Relaxed structures: R-3c Cr2O3(01-12) on Pcca BiGaO3(100)

2 cells of Cr2O3(01-12) on 1 of BiGaO3(100), with [01-1-1] along [010]; the film is strained by −0.1% and −4.1% in the plane and +1.9% along its normal. The learned potential PET-MAD placed the film on the substrate, for up to three pairs of terminations. DFT then relaxed up to 6 Å on each side of the interface, with the rest of the substrate held and the rest of the film rigid, and the same atoms of each slab alone.

The interface (14 Bi, 40 Cr, 14 Ga and 102 O atoms), relaxed in r2SCAN+rVV10:
170
Lattice="5.1431 0 0 0 9.8779 0 0 0 50.4" pbc="T T F"
O 3.679 4.163 6.884
O 3.116 6.975 6.991
O 1.654 9.649 7.006
Bi 4.786 5.827 7.336
Bi 0.261 1.045 7.769
Ga 2.668 8.46 7.907
Ga 2.75 3.908 8.41
O 4.213 9.347 8.519
O 0.973 4.083 8.587
O 3.402 2.423 9.282
O 3.691 5.306 9.49
O 1.954 7.8 9.514
O 1.083 0.722 9.764
Bi 0.038 8.764 10.501
Ga 2.596 1.407 10.597
Bi 0.042 3.749 10.563
Ga 2.566 6.405 10.569
O 1.085 5.54 11.253
O 3.913 0.478 11.445
O 1.838 2.521 11.894
O 3.322 7.296 12.014
O 3.956 4.435 12.419
O 1.187 9.374 12.419
Bi 0 1.125 13.26
Ga 2.572 3.549 13.26
Bi 0 6.064 13.26
Ga 2.572 8.488 13.26
O 1.187 4.435 14.101
O 3.956 9.374 14.101
O 3.289 2.47 14.613
O 1.854 7.408 14.613
O 1.187 0.504 15.126
O 3.956 5.443 15.126
Ga 2.572 1.39 15.967
Bi 0 3.814 15.967
Ga 2.572 6.329 15.967
Bi 0 8.753 15.967
O 3.956 0.504 16.808
O 1.187 5.443 16.808
O 1.854 2.47 17.32
O 3.289 7.408 17.32
O 3.956 4.435 17.832
O 1.187 9.374 17.832
Bi 0 1.125 18.673
Ga 2.572 3.549 18.673
Bi 0 6.064 18.673
Ga 2.572 8.488 18.673
O 1.187 4.435 19.515
O 3.956 9.374 19.515
O 3.25 2.522 20.09
O 1.863 7.408 20.079
O 1.279 0.453 20.339
O 4.051 5.579 20.696
Bi 4.957 3.676 21.266
Ga 2.489 1.283 21.448
Bi 0.049 8.884 21.426
Ga 2.651 6.482 21.491
O 4.141 0.804 22.128
O 1.622 2.553 22.483
O 1.568 5.411 22.609
O 3.405 7.596 22.782
O 1.482 9.864 22.896
O 4.14 3.853 23.362
Ga 2.348 3.881 23.49
Ga 2.539 8.73 23.947
Bi 0.044 1.363 24.134
Bi 0.252 5.924 24.535
O 1.077 7.997 24.786
O 3.652 9.838 24.876
O 1.335 3.946 25.008
O 1.513 1.29 26.288
O 4.144 2.294 26.312
O 4.111 7.095 26.331
O 1.493 6.171 26.447
Cr 3.298 0.58 26.684
Cr 0.792 3.017 26.735
Cr 0.731 7.914 26.727
Cr 3.234 5.484 26.92
O 2.234 8.902 27.389
O 4.797 9.45 27.41
O 4.788 4.523 27.467
O 2.223 3.96 27.592
Cr 1.159 0.534 28.134
Cr 3.732 7.956 28.149
Cr 3.751 2.956 28.174
Cr 1.111 5.473 28.259
O 2.938 1.257 28.576
O 0.378 2.249 28.58
O 2.917 6.243 28.639
O 0.354 7.219 28.61
O 3.729 3.728 30
O 1.15 4.713 30.041
O 3.724 8.676 29.984
O 1.153 9.665 29.983
Cr 2.937 0.521 30.389
Cr 0.368 2.984 30.403
Cr 2.948 5.451 30.428
Cr 0.368 7.951 30.406
O 4.436 1.484 31.137
O 1.863 2.028 31.131
O 4.441 6.429 31.141
O 1.863 6.968 31.133
Cr 0.786 0.498 31.869
Cr 3.351 2.986 31.854
Cr 0.786 5.437 31.869
Cr 3.351 7.925 31.854
O 0.026 3.766 32.249
O 2.609 4.76 32.248
O 0.026 8.705 32.249
O 2.609 9.699 32.248
O 0.869 1.323 33.673
O 3.451 2.317 33.672
O 0.869 6.262 33.673
O 3.451 7.256 33.672
Cr 2.69 0.647 34.053
Cr 0.124 3.096 34.068
Cr 2.69 5.586 34.053
Cr 0.124 8.035 34.068
O 1.561 4.01 34.818
O 4.099 4.542 34.795
O 1.561 8.949 34.818
O 4.099 9.48 34.795
Cr 0.392 0.517 35.547
Cr 0.392 5.456 35.547
Cr 2.97 2.967 35.561
Cr 2.97 7.906 35.561
O 2.21 1.297 35.941
O 4.793 2.291 35.94
O 2.21 6.236 35.941
O 4.793 7.23 35.94
O 3.053 3.793 37.365
O 0.492 4.787 37.364
O 3.053 8.732 37.365
O 0.492 9.725 37.364
Cr 4.874 3.117 37.745
Cr 4.874 8.056 37.745
Cr 2.308 0.626 37.76
Cr 2.308 5.565 37.76
O 3.745 1.54 38.51
O 1.14 2.072 38.488
O 3.745 6.479 38.51
O 1.14 7.011 38.488
Cr 0.01 0.599 39.31
Cr 2.572 3.058 39.284
Cr 0.01 5.538 39.31
Cr 2.572 7.997 39.284
O 4.414 3.813 39.665
O 1.837 4.777 39.67
O 4.414 8.752 39.665
O 1.837 9.716 39.67
O 2.703 2.304 41.042
O 2.703 7.243 41.042
O 0.136 1.356 41.055
O 0.136 6.295 41.055
Cr 1.978 0.556 41.465
Cr 4.544 3.1 41.462
Cr 1.978 5.495 41.465
Cr 4.544 8.039 41.462
O 0.852 4.013 42.298
O 3.427 4.582 42.294
O 0.852 8.952 42.298
O 3.427 9.521 42.294
Cr 4.829 0.758 42.911
Cr 2.254 2.897 42.906
Cr 4.829 5.697 42.911
Cr 2.254 7.835 42.906
O 1.424 1.299 43.338
O 3.992 2.354 43.332
O 1.424 6.238 43.338
O 3.992 7.293 43.332

The strained slab of R-3c Cr2O3(01-12) alone (40 Cr and 60 O atoms), relaxed in r2SCAN+rVV10:
100
Lattice="5.1431 0 0 0 9.8779 0 0 0 30.24" pbc="T T F"
O 1.482 1.293 6.695
O 4.055 2.268 6.694
O 1.482 6.232 6.695
O 4.055 7.207 6.694
Cr 3.217 0.656 7.149
Cr 3.217 5.595 7.149
Cr 0.645 2.904 7.152
Cr 0.645 7.843 7.152
O 2.153 3.978 7.739
O 4.725 4.522 7.739
O 2.153 8.917 7.738
O 4.725 9.461 7.739
Cr 1.076 0.53 8.479
Cr 3.646 3.031 8.478
Cr 1.076 5.47 8.479
Cr 3.646 7.97 8.478
O 2.862 1.296 8.93
O 0.288 2.264 8.935
O 2.862 6.235 8.93
O 0.288 7.203 8.935
O 3.651 3.756 10.322
O 1.083 4.739 10.323
O 3.651 8.695 10.322
O 1.083 9.678 10.323
Cr 2.87 0.535 10.732
Cr 0.297 3.03 10.732
Cr 2.87 5.474 10.732
Cr 0.297 7.969 10.732
O 1.791 2.053 11.449
O 1.791 6.992 11.449
O 4.368 1.511 11.458
O 4.368 6.45 11.458
Cr 0.713 0.521 12.189
Cr 3.279 3.01 12.174
Cr 0.713 5.46 12.189
Cr 3.279 7.949 12.174
O 5.097 3.789 12.569
O 2.536 4.784 12.568
O 5.097 8.728 12.569
O 2.536 9.723 12.568
O 0.796 1.347 13.993
O 3.378 2.34 13.992
O 0.796 6.285 13.993
O 3.378 7.279 13.992
Cr 2.618 0.67 14.374
Cr 0.052 3.119 14.388
Cr 2.618 5.609 14.374
Cr 0.052 8.058 14.388
O 1.488 4.033 15.137
O 4.027 4.565 15.116
O 1.488 8.972 15.137
O 4.027 9.504 15.116
Cr 0.319 0.54 15.867
Cr 2.897 2.991 15.881
Cr 0.319 5.479 15.867
Cr 2.897 7.93 15.881
O 2.137 1.32 16.261
O 4.72 2.314 16.26
O 2.137 6.259 16.261
O 4.72 7.253 16.26
O 2.98 3.816 17.685
O 0.419 4.81 17.684
O 2.98 8.755 17.685
O 0.419 9.749 17.684
Cr 2.235 0.65 18.08
Cr 4.801 3.14 18.066
Cr 2.235 5.589 18.08
Cr 4.801 8.079 18.066
O 3.672 1.564 18.83
O 1.067 2.095 18.808
O 3.672 6.502 18.83
O 1.067 7.034 18.808
Cr 5.081 0.623 19.63
Cr 2.5 3.081 19.604
Cr 5.081 5.561 19.63
Cr 2.5 8.02 19.604
O 4.341 3.836 19.985
O 1.765 4.8 19.99
O 4.341 8.775 19.985
O 1.765 9.739 19.99
O 0.063 1.379 21.375
O 2.63 2.327 21.362
O 0.063 6.318 21.375
O 2.63 7.266 21.362
Cr 1.905 0.58 21.785
Cr 4.471 3.123 21.783
Cr 1.905 5.519 21.785
Cr 4.471 8.062 21.783
O 0.78 4.036 22.618
O 3.354 4.606 22.614
O 0.78 8.975 22.618
O 3.354 9.544 22.614
Cr 4.757 0.782 23.231
Cr 2.181 2.92 23.226
Cr 4.757 5.721 23.231
Cr 2.181 7.859 23.226
O 1.352 1.323 23.658
O 3.919 2.378 23.652
O 1.352 6.261 23.658
O 3.919 7.317 23.652
